Relaxed surfaces of La6Rh3Te (P21/m)

Miller indices refer to the conventional cell with roughly a = 12.2 Å, b = 4.2 Å, c = 12.5 Å, beta = 107.5°. A slab's termination, or an adsorbate's site, needn't be the most stable one. Unless it was free, the lattice is the bulk crystal's, which may come from another functional.

A (012) slab (48 La, 24 Rh and 8 Te atoms), relaxed in r2SCAN+rVV10:
80
Lattice="12.1094 0 0 -3.8349 14.4695 0 0 0 28.8145" pbc="T T F"
La 7.44 8.925 7.984
La 6.162 12.396 8.284
Te 4.199 9.697 8.556
La 10.508 1.819 8.69
La 4.783 6.333 9.138
La 10.219 6.367 9.193
Rh 7.391 6.638 9.243
La -1.292 10.362 9.187
La -2.577 13.861 9.169
Te 7.816 0.132 9.514
La 7.212 3.6 9.628
Rh 4.422 3.657 9.792
La 1.651 3.965 9.87
Rh 7.936 11.613 9.958
La 1.715 7.949 10.289
La 2.293 11.837 10.257
La 4.343 0.948 10.356
Rh 8.949 8.809 10.418
Rh -0.476 12.765 10.543
Rh 0.111 1.625 10.601
Rh 0 5.903 11.216
La 6.158 9.771 11.412
Rh 0.452 10.154 11.528
La 6.751 13.817 11.755
La 7.771 6.517 12.086
La 10.615 3.631 12.214
Te 4.232 7.245 12.323
La -2.612 11.373 12.411
Rh 7.669 3.792 12.467
La 4.81 3.945 12.641
La -1.162 8.148 12.706
La 7.39 0.996 12.862
Te 4.105 12.038 12.944
Rh 4.527 1.185 13.126
La 1.514 1.367 13.172
La 0.416 12.981 13.481
Rh 7.972 9.172 13.584
La 2.209 9.425 13.694
La 1.49 5.586 13.753
Rh 8.375 13.538 14.065
Rh -0.1 3.416 14.75
La 6.066 7.529 15.12
La 6.784 11.367 15.062
Rh 0.303 7.782 15.231
La 7.858 3.973 15.333
La 10.596 1.117 15.642
Rh 7.582 1.3 15.688
Te 4.169 4.916 15.87
La 4.72 1.488 15.953
La 9.437 8.805 16.109
La 3.465 13.009 16.173
Rh 0.605 13.162 16.347
La -1.223 5.581 16.404
Te 4.042 9.708 16.491
La -2.341 13.322 16.6
La 0.503 10.437 16.728
La 1.524 3.137 17.059
Rh 7.822 6.8 17.286
La 2.116 7.183 17.402
Rh 8.274 11.051 17.598
Rh -0.111 0.86 18.214
Rh 8.75 4.189 18.271
Rh -0.675 8.145 18.397
La 7.766 1.537 18.459
La 6.559 9.004 18.526
La 5.982 5.117 18.557
Rh 0.339 5.341 18.857
La 6.624 12.989 18.944
Rh 3.852 13.296 19.022
La 1.063 13.353 19.186
Te 4.293 2.353 19.3
La 10.852 3.092 19.645
La 9.567 6.592 19.627
Rh 0.884 10.316 19.571
La -1.945 10.587 19.621
La 3.492 10.62 19.677
La 1.602 0.665 20.124
Te 4.076 7.256 20.259
La 2.113 4.558 20.531
La 0.835 8.028 20.83

A (001) slab (12 La, 6 Rh and 2 Te atoms), relaxed in r2SCAN+rVV10 with the first 7 atoms held:
20
Lattice="4.2395 0 0 0 12.1094 0 0 0 26.3876" pbc="T T F"
Te 3.18 8.053 11.143
La 1.06 10.702 11.818
La 3.18 4.021 12.254
Rh 3.18 0.307 12.906
La 1.06 7.331 13.763
Rh 1.06 4.468 13.948
La 1.06 1.514 14.357
La 1.06 2.642 7.719
La 3.18 10.225 8.391
Rh 3.18 3.965 9.03
Rh 1.06 11.811 9.105
La 1.06 5.911 9.479
La 3.18 1.272 10.272
La 3.18 10.447 15.065
Rh 3.18 7.695 15.81
La 3.18 4.757 16.024
Rh 1.06 11.334 16.702
La 1.06 8.494 17.443
Te 1.06 2.916 17.763
La 3.18 0.47 18.057

A (112) slab (48 La, 24 Rh and 8 Te atoms), relaxed in r2SCAN+rVV10 with the first 33 atoms held:
80
Lattice="12.8301 0 0 -0.8178 14.9467 0 0 0 27.582" pbc="T T F"
La 10.085 4.726 11.447
Rh 5.268 0.234 11.471
La 3.08 5.196 11.554
Rh 8.963 2.247 11.849
La 10.333 12.233 11.766
La 3.328 12.702 11.874
Rh 0.761 3.453 12.005
La 7.152 14.449 12.098
Te 7.133 11.005 12.23
La 4.475 8.966 12.295
La 11.751 1.322 12.361
Rh 2.05 7.613 13.006
La 12.053 9.17 12.975
La -0.041 5.777 13.484
Rh 9.963 7.333 13.453
La 0.261 13.625 14.098
Te 4.88 3.942 14.23
La 7.538 5.981 14.165
La 4.861 0.498 14.361
Rh 11.252 11.493 14.454
La 8.684 2.244 14.585
Rh 3.049 12.699 14.61
La 1.679 2.714 14.693
La 8.932 9.751 14.905
La 1.927 10.221 15.013
Rh 6.745 14.712 14.988
Rh 12.19 0.972 15.144
La 5.751 11.967 15.237
La 3.074 6.484 15.433
Te 5.732 8.523 15.369
La 9.533 13.787 15.5
Rh 0.649 5.132 16.145
La 10.652 6.688 16.114
La 3.762 3.778 7.872
Te 7.538 8.877 7.903
La 7.509 5.386 8.218
La 10.195 10.822 8.152
Rh 2.356 1.655 8.422
La 11.584 6.998 8.364
Rh 6.49 2.874 8.463
La 4.286 7.688 8.472
La 5.101 0.418 8.678
Rh 10.307 4.887 8.786
La 11.96 14.733 8.817
Rh 2.174 6.027 8.895
La 9.145 1.995 8.991
Te 8.534 13.49 9.01
La 0.348 3.764 9.231
La 5.812 11.31 9.298
La 0.884 11.624 9.525
Rh 3.541 10.173 9.86
Rh 11.38 9.773 10.122
La 1.358 8.304 10.402
La 8.889 8.397 11.015
La 2.513 1.25 11.108
Te 6.196 6.444 11.053
Rh -0.09 13.893 11.199
La 6.243 2.955 11.287
La 11.246 3.242 16.448
Rh 8.552 5.018 16.757
La 11.654 11.125 17.282
La 6.134 3.73 17.379
Te 3.615 1.439 17.528
La 2.785 12.891 17.492
Rh 9.714 9.04 17.626
La 0.324 0.3 17.703
Rh 1.678 10.013 17.715
La 6.306 14.808 17.672
La 7.543 7.493 17.908
Rh 8.5 2.356 17.991
Rh 5.427 12.095 18.033
La 0.588 7.86 18.232
Rh 9.916 13.396 18.185
La 4.447 9.565 18.291
La 1.542 4.052 18.419
Te 4.186 6.183 18.643
La 8.194 11.352 18.621
Rh 11.957 2.577 19.017
La 9.73 4.443 19.347
La 10.091 0.726 19.612

A (100) slab (12 La, 6 Rh and 2 Te atoms), relaxed in r2SCAN+rVV10 with the first 8 atoms held:
20
Lattice="4.2395 0 0 0 12.3361 0 0 0 28.1796" pbc="T T F"
La 1.06 7.519 12.222
Rh 1.06 10.388 12.177
La 1.06 0.944 13.148
Rh 3.18 6.89 13.978
La 3.18 9.887 14.146
La 3.18 3.723 14.877
Rh 1.06 2.251 15.828
La 1.06 6.869 15.907
La 3.18 6.292 8.573
La 1.06 2.392 9.533
Rh 1.06 5.394 9.973
La 3.18 11.185 10.582
Rh 3.18 1.717 11.297
La 3.18 4.551 11.715
La 3.18 0.326 16.614
Te 1.06 10.021 16.844
Te 3.18 5.484 17.914
La 1.06 3.07 18.535
Rh 3.18 0.988 19.236
La 1.06 11.75 19.721

A (100) slab (24 La, 12 Rh and 4 Te atoms), relaxed in r2SCAN+rVV10 with the first 7 atoms held:
40
Lattice="4.2395 0 0 0 12.3361 0 0 0 39.689" pbc="T T F"
Te 3.18 6.032 18.363
La 1.06 3.317 18.491
La 3.18 9.232 19.329
Rh 3.18 1.514 19.408
La 1.06 0.042 20.36
La 1.06 6.213 21.091
Rh 1.06 9.211 21.259
La 3.18 6.373 8.559
La 1.06 2.655 9.51
Rh 1.06 5.559 10.032
La 3.18 11.437 10.613
Rh 3.18 1.931 11.227
La 3.18 4.764 11.874
La 1.06 7.904 11.896
Rh 1.06 10.718 12.318
La 1.06 1.158 13.107
Rh 3.18 7.121 13.842
La 3.18 9.993 14.235
La 3.18 3.882 15.292
La 1.06 6.98 15.725
Rh 1.06 2.239 15.885
La 3.18 0.436 16.765
Te 1.06 10.102 16.928
La 3.18 2.797 22.109
Rh 3.18 5.705 22.987
La 3.18 8.577 23.044
Rh 1.06 1.843 23.715
La 1.06 11.281 23.784
La 1.06 4.817 24.644
Rh 3.18 10.689 25.515
La 3.18 1.356 25.655
La 3.18 7.628 26.598
Rh 1.06 5.992 27.289
La 1.06 10.765 27.556
La 3.18 4.133 28.079
Te 1.06 1.525 28.398
Te 3.18 9.323 29.561
La 1.06 6.864 30.08
Rh 3.18 4.819 30.74
La 1.06 3.266 31.237

A (013) slab (48 La, 24 Rh and 8 Te atoms), relaxed in r2SCAN+rVV10 with the first 30 atoms held:
80
Lattice="12.1094 0 0 -3.8349 17.2983 0 0 0 27.5723" pbc="T T F"
La -1.156 8.634 11.703
La 6.867 14.461 11.769
La 1.408 5.955 11.924
La 9.431 11.782 11.99
Rh -0.307 3.659 12.561
Rh 7.958 9.448 12.586
Te 4.218 12.444 12.709
La 10.595 1.117 12.931
La 8.088 4.101 13.041
La 2.144 9.829 12.999
Rh 7.642 1.394 13.231
La 3.496 15.779 13.199
Rh 0.633 15.905 13.335
La 4.779 1.519 13.368
La 0.186 13.197 13.526
La 6.131 7.469 13.567
La -2.321 16.181 13.635
Te 4.057 4.854 13.858
Rh 0.316 7.85 13.98
Rh 8.582 13.639 14.005
La -1.156 5.517 14.576
La 6.867 11.344 14.642
La 1.408 2.838 14.798
La 9.431 8.665 14.864
Rh 11.802 0.542 15.435
Rh 7.958 6.331 15.46
Te 4.218 9.327 15.582
La 6.76 15.298 15.805
La 8.088 0.984 15.914
La 2.144 6.712 15.873
Te 3.91 11.01 8.098
La 6.085 13.368 8.082
La -1.493 11.366 8.746
La -2.579 14.895 9.098
La 10.61 0.083 9.15
La 1.5 8.814 9.195
Rh -0.396 6.957 9.749
Rh 7.881 12.604 9.709
Te 4.08 15.532 9.729
La 10.598 4.398 10.102
La 8.149 7.186 10.076
La 2.151 12.767 10.116
Rh -0.612 13.576 10.242
La 7.254 1.675 10.371
Rh 7.638 4.756 10.458
Rh 4.466 1.84 10.596
La 4.778 4.566 10.564
La 0.384 16.281 10.632
La 6.077 10.5 10.683
La 1.614 2.054 10.813
Te 4.069 7.87 10.965
Rh 0.284 10.89 10.963
Rh -3.593 16.846 11.001
La 3.474 12.72 16.034
Rh 8.856 3.605 16.103
Rh 3.851 15.6 16.122
La 0.216 10.162 16.218
La 1 15.797 16.215
Rh 0.619 12.925 16.275
La 6.081 4.452 16.427
La -2.356 13.122 16.597
Te 4.072 1.738 16.88
Rh 0.379 4.756 17.013
Rh 8.541 10.544 16.955
La 10.864 2.416 17.473
La 6.918 8.296 17.53
La -2.65 17.022 17.593
La 9.581 5.761 17.843
Rh 7.623 14.672 18.27
La 2.167 3.782 18.556
Te 4.253 6.285 18.557
La 6.785 12.226 18.623
Rh 0.864 9.681 18.804
La 3.591 9.688 18.795
Rh 3.964 12.483 18.829
La 4.657 15.146 18.764
La 1.164 12.579 19.031
La -2.034 9.842 19.264
La 0.355 7.171 19.479
Rh 9.652 7.393 19.852

A (111) slab (60 La, 30 Rh and 10 Te atoms), relaxed in r2SCAN+rVV10:
100
Lattice="12.8301 0 0 -2.2186 12.8542 0 0 0 33.875" pbc="T T F"
Te 7.166 7.22 7.767
La 5.434 9.903 8.46
La 11.742 5.7 8.579
La 0.471 10.248 8.598
La 4.104 6.218 8.652
La 7.477 4.006 8.904
La 3.77 2.152 8.991
Rh 3.356 9.064 9.393
Rh 2.071 4.725 9.463
Rh 10.291 3.969 9.628
Rh 6.611 1.558 9.657
Rh -1.212 8.685 9.818
Rh 2.4 0.133 9.917
La 0.315 2.688 10.27
La 9.17 1.002 10.481
La 1.331 7.41 10.525
La 9 7.531 10.624
La 10.538 11.452 10.724
La 3.055 11.999 10.654
Te 7.191 10.429 11.197
Te 6.165 5.705 11.413
La 4.518 8.46 12.091
La 10.284 4.224 12.296
La 3.005 4.617 12.26
La 6.242 2.39 12.453
La 2.49 0.622 12.664
La -0.814 8.825 12.714
Rh 0.708 3.053 13.086
Rh 8.958 1.867 13.174
Rh 2.063 7.351 13.189
Rh -1.627 11.443 13.435
Rh 3.033 12.635 13.372
Rh 9.921 7.197 13.479
La 11.73 1.041 13.908
La -0.062 5.668 14.093
La 5.735 12.087 14.073
La 8.865 9.835 14.247
La 1.938 10.345 14.385
La 7.562 6.022 14.472
Te 4.876 4.057 15.118
Te 5.738 8.788 15.112
La 3.087 6.806 15.709
La 8.651 2.511 15.833
La 1.686 2.96 15.908
La 4.866 0.75 16.11
La 10.647 7.257 16.304
La -1.164 11.774 16.302
Rh 7.585 0.183 16.828
Rh 12.244 1.388 16.75
Rh 0.636 5.656 16.762
Rh 1.626 11.031 17.047
Rh 8.575 5.558 17.113
Rh 9.797 9.826 17.125
La 11.394 3.957 17.571
La 8.156 12.294 17.573
La 4.344 10.464 17.766
La 7.524 8.254 17.967
La 0.56 8.703 18.042
La 6.124 4.409 18.166
Te 3.472 2.426 18.763
Te 4.335 7.157 18.757
La 1.649 5.192 19.403
La 7.273 0.869 19.49
La 0.346 1.379 19.628
La 9.273 5.546 19.782
La 1.257 11.981 19.802
La 10.311 10.173 19.967
Rh 12.12 4.017 20.396
Rh 8.619 12.626 20.44
Rh 3.959 11.433 20.503
Rh 7.147 3.863 20.686
Rh 0.253 9.347 20.701
Rh 8.503 8.161 20.789
La 10.025 2.389 21.161
La 6.721 10.593 21.211
La 2.969 8.824 21.422
La 6.206 6.597 21.615
La -1.073 6.99 21.579
La 4.693 2.754 21.784
Te 3.046 5.51 22.462
Te 2.019 0.785 22.678
La 3.937 12.069 23.221
La 9.284 12.617 23.151
La 0.21 3.683 23.251
La 7.879 3.804 23.35
La 0.04 10.212 23.394
La 8.895 8.526 23.605
Rh 6.811 11.081 23.958
Rh 10.422 2.529 24.057
Rh -1.081 7.246 24.247
Rh 2.6 9.657 24.218
Rh 7.139 6.489 24.412
Rh 5.855 2.151 24.482
La 5.441 9.062 24.884
La 1.733 7.208 24.971
La 5.106 4.996 25.223
La 8.74 0.967 25.277
La 10.299 5.514 25.297
La 3.777 1.311 25.415
Te 2.045 3.994 26.108

A (30-1) slab (60 La, 30 Rh and 10 Te atoms), relaxed in r2SCAN+rVV10 with the first 27 atoms held:
100
Lattice="4.2395 0 0 0 35.1798 0 0 0 37.8952" pbc="T T F"
La 3.18 22.842 16.401
La 1.06 26.375 16.569
La 1.06 18.645 16.687
La 1.06 0.966 17.201
Rh 3.18 34.142 17.477
Rh 1.06 21.371 17.583
Rh 1.06 29.152 17.708
Te 1.06 7.875 17.88
La 1.06 32.44 17.894
Te 3.18 3.574 17.968
La 3.18 14.189 17.954
Rh 3.18 17.476 18.14
Rh 3.18 25.258 18.265
Rh 1.06 12.487 18.371
La 3.18 10.483 18.647
La 3.18 27.984 19.161
La 3.18 20.254 19.279
La 1.06 23.787 19.447
La 3.18 6.281 19.928
La 1.06 16.825 19.956
La 3.18 34.499 20.437
La 1.06 2.852 20.604
La 1.06 30.302 20.723
La 1.06 12.623 21.236
Rh 3.18 10.619 21.513
Rh 1.06 33.028 21.619
Rh 1.06 5.63 21.744
La 3.18 34.398 8.378
La 1.06 2.973 8.468
La 1.06 30.399 8.548
La 3.18 6.825 8.726
La 3.18 26.36 9.398
Rh 1.06 33.136 9.668
Rh 3.18 1.741 9.864
Rh 1.06 5.594 9.876
Rh 3.18 29.336 10.044
Rh 1.06 25.049 10.328
Te 1.06 20.227 10.361
La 3.18 22.771 10.564
La 3.18 31.971 11.304
La 1.06 0.435 11.378
La 3.18 4.274 11.354
La 1.06 28.516 11.814
La 3.18 18.262 11.905
La 3.18 11.003 12.313
La 1.06 7.23 12.415
La 1.06 14.672 12.373
La 1.06 24.707 13.144
Rh 3.18 22.709 13.449
Rh 1.06 9.804 13.688
Rh 1.06 17.423 13.673
La 1.06 20.91 13.675
Rh 3.18 13.544 13.828
Te 1.06 31.311 13.881
Rh 3.18 5.924 14.017
Te 3.18 27.202 14.04
La 3.18 2.441 14.298
Rh 1.06 0.7 14.367
La 3.18 33.906 14.633
La 3.18 16.233 15.045
La 3.18 8.555 15.302
La 1.06 12.202 15.318
La 1.06 5.245 15.776
La 3.18 29.821 15.942
La 1.06 8.905 21.758
Te 1.06 19.451 21.827
Te 3.18 15.262 21.961
La 3.18 25.749 22.17
Rh 3.18 29.127 22.156
Rh 3.18 1.774 22.254
Rh 1.06 23.944 22.383
La 3.18 21.944 22.703
La 3.18 4.562 23.262
La 3.18 31.912 23.296
La 1.06 0.36 23.47
La 3.18 18.083 24.002
La 1.06 28.498 24.092
La 3.18 10.994 24.538
La 1.06 14.647 24.54
La 1.06 7.071 24.818
La 1.06 23.877 25.278
Rh 3.18 21.645 25.527
Te 3.18 26.419 25.467
Rh 1.06 17.301 25.78
Te 1.06 31.166 25.94
Rh 1.06 9.745 26.092
La 3.18 2.366 26.187
Rh 3.18 5.878 26.185
Rh 3.18 13.528 26.198
Rh 1.06 0.591 26.342
La 1.06 20.285 26.389
La 3.18 33.757 26.481
La 3.18 16.266 27.291
La 3.18 8.619 27.536
La 1.06 12.324 27.522
La 1.06 5.053 27.945
La 1.06 0.6 29.246
La 1.06 31.976 29.196
Rh 3.18 33.605 29.221
Te 3.18 3.117 29.508

A (31-1) slab (48 La, 24 Rh and 8 Te atoms), relaxed in r2SCAN+rVV10 with the first 38 atoms held:
80
Lattice="13.0442 0 0 -5.3506 15.7862 0 0 0 28.1467" pbc="T T F"
Rh 1.784 1.704 11.557
Te 10.555 3.471 11.913
La 10.453 6.82 11.891
La 1.073 8.243 11.902
Rh -1.922 9.603 12.037
Rh 4.129 13.018 12.128
La 9.695 0.151 12.361
La 4.17 6.153 12.405
La -1.829 12.395 12.447
La 0.768 4.145 12.819
La 1.416 13.689 12.777
La 8.287 10.148 12.863
Rh 8.503 13.066 13.096
Rh 6.86 0.695 13.186
La 3.865 2.055 13.321
La 7.529 3.478 13.332
Te 7.427 6.827 13.311
La 0.549 0.04 13.701
Rh 3.154 8.594 13.666
La 5.767 13.002 14.445
Rh 3.162 4.448 14.48
Te -1.111 6.215 14.836
La -1.213 9.564 14.814
La 2.451 10.987 14.826
Rh -0.545 12.347 14.961
Rh 5.507 15.763 15.051
La 11.073 2.895 15.284
La 5.548 8.897 15.328
La -0.451 15.139 15.37
La 8.144 0.647 15.7
La 2.146 6.89 15.742
La -3.379 12.892 15.786
Rh 2.187 0.024 16.019
Rh 8.238 3.439 16.109
La 5.243 4.799 16.244
Te 8.805 9.571 16.234
La 8.907 6.222 16.255
Rh 4.532 11.338 16.589
La -0.616 6.556 8.582
La 3.108 8.016 8.845
Te 9.263 0.708 8.991
La 9.35 4.169 9.081
Rh 9.52 6.846 9.208
La 2.613 3.819 9.501
La 9.557 9.76 9.453
La -0.121 11.11 9.599
La 3.008 13.175 9.608
La 12.403 1.687 9.878
Rh -0.649 4.338 9.882
Rh 2.359 10.171 9.879
La 6.996 7.256 10.039
Te 6.08 4.048 10.231
Rh 7.061 10.136 10.244
Rh 0.121 13.727 10.354
La 6.271 0.733 10.475
Rh 1.667 5.985 10.57
La -2.751 15.127 10.612
La 6.926 12.926 10.803
La 4.513 10.158 11.644
La 1.803 2.884 16.503
La 12.434 0.116 17.344
La 3.717 13.701 17.535
Rh 4.649 7.057 17.577
La 0.045 12.309 17.671
Rh 0.844 15.102 17.793
Rh -0.746 2.906 17.902
Te 0.236 8.994 17.916
La -0.68 5.786 18.108
Rh 3.957 2.871 18.268
Rh 6.965 8.705 18.264
La 6.957 11.355 18.269
La 6.437 1.932 18.548
La -2.043 15.654 18.538
La 3.703 9.223 18.646
La 9.803 3.282 18.694
Rh 9.84 6.196 18.939
La 10.01 8.874 19.065
Te -2.948 12.334 19.156
La 3.207 5.026 19.302
La 6.932 6.486 19.565

A (10-3) slab (36 La, 18 Rh and 6 Te atoms), relaxed in r2SCAN+rVV10 with the first 23 atoms held:
60
Lattice="4.2395 0 0 0 34.5441 0 0 0 28.942" pbc="T T F"
La 3.18 13.018 12.217
La 1.06 34.413 12.506
La 1.06 16.629 12.605
La 3.18 20.254 12.902
La 1.06 3.272 13.498
La 3.18 6.897 13.795
La 3.18 23.658 13.894
La 1.06 10.508 14.183
La 3.18 27.36 14.432
Rh 1.06 25.431 14.469
Rh 3.18 4.267 14.941
La 3.18 32.561 14.931
Rh 3.18 12.136 15.138
Te 1.06 29.84 15.195
Te 3.18 16.839 15.315
Rh 1.06 0 15.372
Rh 1.06 7.868 15.569
La 1.06 14.118 15.579
Rh 3.18 21.248 16.04
La 1.06 19.319 16.077
La 3.18 1.628 16.327
La 1.06 23.022 16.616
La 1.06 5.238 16.715
La 1.06 7.171 8.136
Rh 3.18 8.948 8.269
La 1.06 10.869 8.277
La 1.06 14.441 9.487
La 3.18 0.213 9.647
La 3.18 18.259 9.76
La 3.18 3.889 10.106
La 1.06 21.995 10.161
Rh 1.06 1.905 10.45
Rh 3.18 15.573 10.839
La 3.18 9.309 10.946
Rh 1.06 11.405 11.143
Rh 3.18 23.351 11.12
Te 1.06 6.264 11.272
Rh 1.06 19.274 11.347
Te 3.18 28.184 11.287
La 1.06 25.567 11.42
La 1.06 30.72 11.798
Rh 3.18 32.659 11.987
La 3.18 8.944 16.915
La 1.06 26.335 17.774
La 3.18 29.933 17.97
La 1.06 33.395 18.032
La 3.18 12.397 18.173
Rh 1.06 14.162 18.298
La 3.18 16.13 18.551
Te 3.18 4.103 19.011
La 3.18 21.172 19.088
Rh 3.18 0.243 19.281
Te 1.06 18.573 19.256
Rh 3.18 27.371 19.315
Rh 1.06 23.398 19.387
Rh 1.06 31.051 19.712
La 1.06 1.908 20.135
La 3.18 24.683 20.508
La 1.06 28.478 20.87
La 3.18 32.441 20.955

A (30-2) slab (36 La, 18 Rh and 6 Te atoms), relaxed in r2SCAN+rVV10 with the first 28 atoms held:
60
Lattice="4.2395 0 0 0 37.4019 0 0 0 29.3832" pbc="T T F"
La 1.06 13.793 12.095
Rh 1.06 19.433 12.187
Rh 3.18 31.808 12.612
La 3.18 0.046 12.704
Te 1.06 8.969 13.055
La 3.18 17.857 13.184
Rh 1.06 35.673 13.346
La 1.06 22.483 13.428
Rh 3.18 24.229 13.584
La 1.06 3.335 14.006
La 1.06 26.214 13.971
La 1.06 30.604 14.12
La 3.18 6.798 14.476
La 3.18 11.188 14.625
La 3.18 34.067 14.59
Rh 1.06 13.173 15.012
Rh 3.18 1.729 15.249
La 3.18 14.919 15.168
La 1.06 19.545 15.412
Te 3.18 28.433 15.541
La 1.06 37.356 15.891
Rh 1.06 5.594 15.983
Rh 3.18 17.969 16.408
La 3.18 23.608 16.5
Te 1.06 32.531 16.851
La 3.18 4.017 16.98
Rh 1.06 21.834 17.142
La 1.06 8.643 17.224
La 1.06 9.913 7.848
La 3.18 13.686 8.867
Rh 3.18 8.506 9.036
Rh 1.06 12.119 9.683
Te 1.06 22.992 9.875
La 1.06 17.101 10.19
La 1.06 6.988 10.371
La 3.18 20.719 10.756
La 3.18 10.444 10.905
La 3.18 25.292 10.857
Rh 3.18 15.599 11.221
La 3.18 29.046 11.254
Rh 1.06 27.432 11.416
La 1.06 33.302 11.524
Te 3.18 4.866 11.804
Rh 3.18 10.211 17.238
La 1.06 12.282 17.795
La 1.06 26.979 17.764
La 1.06 16.742 17.857
La 3.18 20.359 18.339
La 3.18 30.392 18.332
La 3.18 34.515 18.524
Te 3.18 14.528 18.813
Rh 3.18 25.324 18.949
Rh 1.06 36.518 18.895
La 3.18 0.784 19.025
La 1.06 23.704 19.675
Rh 1.06 29.076 19.793
La 3.18 27.58 20.884
Rh 3.18 33.346 21.14
La 1.06 31.582 21.381
La 1.06 35.208 21.551

A (31-2) slab (48 La, 24 Rh and 8 Te atoms), relaxed in r2SCAN+rVV10 with the first 32 atoms held:
80
Lattice="14.969 0 0 -4.6626 14.2188 0 0 0 26.706" pbc="T T F"
La 7.462 2.527 11.364
La 9.323 8.993 11.449
La 4.534 5.801 11.476
Te 7.973 5.819 11.72
La 1.835 8.402 11.88
Rh 10.111 11.778 11.937
Rh 5.699 12.557 11.941
La 3.668 1.714 11.998
Te 12.5 4.297 12.158
La 11.15 1.123 12.429
La 0.969 4.315 12.402
La -1.958 7.589 12.513
Rh -0.775 10.183 12.804
La 0.178 0.213 12.873
Rh 4.249 8.168 13.178
La 3.335 13.547 13.23
Rh 3.656 3.999 13.528
La -0.093 12.839 13.476
La 7.727 11.955 13.833
Rh 8.68 1.984 13.902
La 9.863 4.579 14.193
La 6.936 7.852 14.304
La -3.245 11.044 14.277
Te 10.374 7.871 14.548
La 4.237 10.453 14.708
Rh 12.763 0.389 14.769
La 6.07 3.765 14.826
Rh -2.457 13.83 14.765
Te -0.068 6.348 14.986
La 3.371 6.367 15.23
La 13.551 3.175 15.257
La 0.443 9.64 15.342
La 9.949 9.147 7.879
La 3.214 8.142 8.399
La 5.195 0.638 8.648
La 2.151 4.086 8.796
La 7.122 6.809 8.803
Te 5.46 3.861 8.876
La -0.768 7.253 8.948
Rh 7.671 9.502 9.044
La -3.428 14.16 9.029
Te 9.992 2.262 9.276
La 13.285 2.772 9.43
Rh 3.159 10.268 9.639
La 10.627 5.569 9.747
La 4.186 13.247 9.722
Rh 11.708 8.126 9.916
La 8.048 12.247 9.963
Rh 1.674 6.297 10.197
La 0.803 11.409 10.221
Rh 13.824 0.501 10.414
Rh -1.147 13.473 10.365
Rh 1.125 2.216 10.641
La -2.586 10.874 10.59
Rh 1.662 14.151 10.96
La 5.457 9.748 11.053
La 2.448 2.42 15.653
Rh 1.581 12.235 15.746
La 10.491 1.293 16.116
Rh 6.781 9.951 16.065
Rh 9.051 11.666 16.292
Rh 4.389 12.913 16.341
La 7.102 0.758 16.485
Rh 6.231 5.87 16.509
La 10.164 14.139 16.743
Rh 11.166 4.041 16.79
La 12.247 6.599 16.959
La -0.943 13.139 16.984
Rh 4.746 1.899 17.067
La 9.589 9.395 17.276
Te -2.087 9.906 17.43
Rh 0.234 2.665 17.662
La 6.671 12.226 17.677
La 8.673 4.914 17.758
Te 2.445 8.306 17.83
La 0.783 5.359 17.903
La 5.754 8.081 17.91
La 2.711 11.53 18.058
La 4.691 4.026 18.307
La 12.925 3.021 18.827

A (20-3) slab (36 La, 18 Rh and 6 Te atoms), relaxed in r2SCAN+rVV10 with the first 26 atoms held:
60
Lattice="4.2395 0 0 0 37.0297 0 0 0 29.3235" pbc="T T F"
La 1.06 21.912 12.379
Te 3.18 19.32 12.486
Rh 3.18 30.542 12.485
La 3.18 2.075 12.71
Rh 1.06 3.939 12.662
La 3.18 35.565 12.908
La 1.06 12.973 13.527
La 1.06 16.842 13.641
La 1.06 32.048 13.835
Rh 3.18 14.826 13.885
Rh 1.06 26.661 14.313
La 3.18 9.439 14.363
La 3.18 24.645 14.557
La 3.18 28.514 14.672
La 1.06 5.922 15.29
Rh 3.18 0.518 15.536
La 1.06 2.382 15.489
Rh 1.06 10.945 15.713
Te 1.06 22.167 15.712
La 3.18 19.575 15.819
La 1.06 35.741 16.213
Rh 3.18 7.341 16.319
Te 3.18 33.149 16.32
La 3.18 15.904 16.544
Rh 1.06 17.768 16.496
La 3.18 12.364 16.742
La 1.06 11.905 7.96
Rh 3.18 10.047 8.258
La 1.06 8.05 8.593
Te 3.18 5.495 8.742
La 1.06 3.051 9.712
La 1.06 36.325 9.738
Rh 3.18 0.891 10.165
Rh 1.06 12.805 10.639
La 3.18 32.713 10.57
La 3.18 10.691 10.817
La 3.18 14.579 10.81
La 1.06 25.508 11.516
La 1.06 29.084 11.584
Rh 1.06 34.149 11.759
Te 1.06 8.25 11.933
La 3.18 5.7 12
Rh 3.18 23.805 11.956
La 1.06 26.768 17.333
La 1.06 30.637 17.502
La 1.06 8.785 17.579
Rh 3.18 28.549 17.847
Rh 1.06 3.609 18
La 3.18 23.087 18.156
La 3.18 5.199 18.448
La 3.18 1.429 18.459
La 1.06 19.186 19.073
Rh 1.06 24.633 19.503
Te 1.06 36.047 19.459
La 3.18 33.506 19.611
Rh 3.18 20.789 19.838
Rh 1.06 31.556 20.022
La 3.18 26.061 20.413
La 3.18 29.809 20.488
La 1.06 22.172 21.144
